Relaxed structures from a DFT study of these cases:
- solid Ga(C14H26N3)(Me)2 (C14H26N3 has SMILES CC(C)(C)NCc1ccc(CNC(C)(C)C)[n-]1); molecular crystal, 2 formula units per primitive cell, hypothetical packing copied from the Al analogue
- gaseous Ga(C14H26N3)(Me)2 (C14H26N3 has SMILES CC(C)(C)NCc1ccc(CNC(C)(C)C)[n-]1); 2 formula units per primitive cell, hypothetical packing copied from the Al analogue

They can include metastable forms, forms that only their symmetry keeps from distorting, and reference structures, such as a clean host or a free molecule. Many lattices were held, and may come from another functional.

The crystal (GaC16H32N3), relaxed in rev-vdW-DF2 with the lattice free:
{"group": "P-1", "cell": {"a": 9.073, "b": 9.773, "c": 10.722, "alpha": 102.81, "beta": 94.9, "gamma": 102.01}, "sites": [["C", "2i", 0.0235, 0.2311, 0.5285], ["C", "2i", 0.1081, 0.3604, 0.3595], ["C", "2i", 0.1222, 0.7505, 0.1774], ["C", "2i", 0.1459, 0.705, 0.9418], ["C", "2i", 0.1552, 0.2749, 0.4543], ["C", "2i", 0.1957, 0.1386, 0.3786], ["C", "2i", 0.2342, 0.7581, 0.0788], ["C", "2i", 0.2793, 0.4967, 0.6292], ["C", "2i", 0.287, 0.5128, 0.0659], ["C", "2i", 0.3062, 0.1359, 0.7641], ["C", "2i", 0.3227, 0.9143, 0.0988], ["C", "2i", 0.3942, 0.4421, 0.1279], ["C", "2i", 0.3963, 0.2975, 0.1148], ["C", "2i", 0.4069, 0.7887, 0.4292], ["C", "2i", 0.4198, 0.562, 0.7249], ["C", "2i", 0.4852, 0.7049, 0.7896], ["Ga", "2i", 0.4784, 0.2665, 0.7158], ["H", "2i", 0.0065, 0.2954, 0.2922], ["H", "2i", 0.0177, 0.6757, 0.4221], ["H", "2i", 0.0396, 0.8151, 0.1608], ["H", "2i", 0.0565, 0.6396, 0.1686], ["H", "2i", 0.0578, 0.1754, 0.6009], ["H", "2i", 0.0673, 0.7745, 0.929], ["H", "2i", 0.0733, 0.8427, 0.5393], ["H", "2i", 0.077, 0.5938, 0.9243], ["H", "2i", 0.0794, 0.4604, 0.4106], ["H", "2i", 0.0979, 0.0722, 0.3075], ["H", "2i", 0.1766, 0.4926, 0.1027], ["H", "2i", 0.1802, 0.4722, 0.6807], ["H", "2i", 0.1804, 0.794, 0.2766], ["H", "2i", 0.2006, 0.3887, 0.3026], ["H", "2i", 0.2236, 0.7082, 0.8685], ["H", "2i", 0.2262, 0.0734, 0.4442], ["H", "2i", 0.2289, 0.1973, 0.8119], ["H", "2i", 0.2411, 0.0576, 0.6766], ["H", "2i", 0.2437, 0.983, 0.0854], ["H", "2i", 0.2568, 0.5768, 0.5756], ["H", "2i", 0.2646, 0.4673, 0.9601], ["H", "2i", 0.2921, 0.1669, 0.3259], ["H", "2i", 0.3025, 0.7053, 0.4235], ["H", "2i", 0.3185, 0.2056, 0.0478], ["H", "2i", 0.3457, 0.0748, 0.8298], ["H", "2i", 0.3753, 0.8919, 0.4308], ["H", "2i", 0.3801, 0.381, 0.4926], ["H", "2i", 0.3857, 0.9567, 0.197], ["H", "2i", 0.404, 0.9227, 0.0285], ["H", "2i", 0.4277, 0.69, 0.0349], ["H", "2i", 0.4496, 0.7994, 0.7712], ["H", "2i", 0.4781, 0.802, 0.5214], ["N", "2i", 0.2932, 0.3594, 0.5465], ["N", "2i", 0.35, 0.6717, 0.0983], ["N", "2i", 0.4943, 0.4736, 0.7755]]}

A free molecule (16 C, 1 Ga, 32 H and 3 N atoms), relaxed in rev-vdW-DF2:
52
pbc="F F F"
H -4.391 -1.385 0.968
H -3.518 -2.918 -1.117
H -1.646 1.999 0.586
H -3.145 0.955 2.212
H -1.72 0.061 2.788
H 0.632 1.428 3.374
H -0.936 1.482 4.227
H 0.14 2.891 4.266
H -0.294 3.983 0.734
H 1.046 3.003 1.387
H 0.422 4.4 2.309
H -2.853 2.87 3.294
H -2.597 3.894 1.854
H -1.829 4.317 3.405
H 1.65 -0.187 -3.321
H 0.862 -1.509 -4.225
H 2.631 -1.381 -4.211
H 3.202 -2.414 -0.68
H 3.134 -0.742 -1.3
H 3.99 -2.009 -2.223
H 0.951 -3.893 -3.342
H 1.904 -4.27 -1.88
H 2.724 -3.825 -3.397
H -0.801 -1.434 -2.835
H -0.841 -3.125 -2.286
H 2.283 -1.139 1.143
H 1.024 -0.708 2.324
H 2.225 0.505 1.805
H 0.31 2.554 -1.095
H 0.027 1.28 -2.303
H 1.681 1.625 -1.729
H 0.803 -2.458 -0.602
C -3.42 -1.331 0.48
C -2.96 -2.14 -0.6
C -2.376 -0.474 0.809
C -1.663 -1.725 -0.885
N -1.218 1.558 1.411
N -1.318 -0.717 -0.024
C -2.174 0.531 1.897
C -0.223 2.07 3.63
C 0.137 3.561 1.656
C -2.112 3.476 2.752
C 1.726 -1.247 -3.598
C 3.112 -1.803 -1.593
C 1.846 -3.616 -2.766
C -0.87 2.653 2.369
C -0.679 -2.084 -1.95
C 1.823 -2.135 -2.352
C 1.603 -0.337 1.465
C 0.627 1.553 -1.421
N 0.688 -1.847 -1.421
Ga 0.379 0.208 0.009
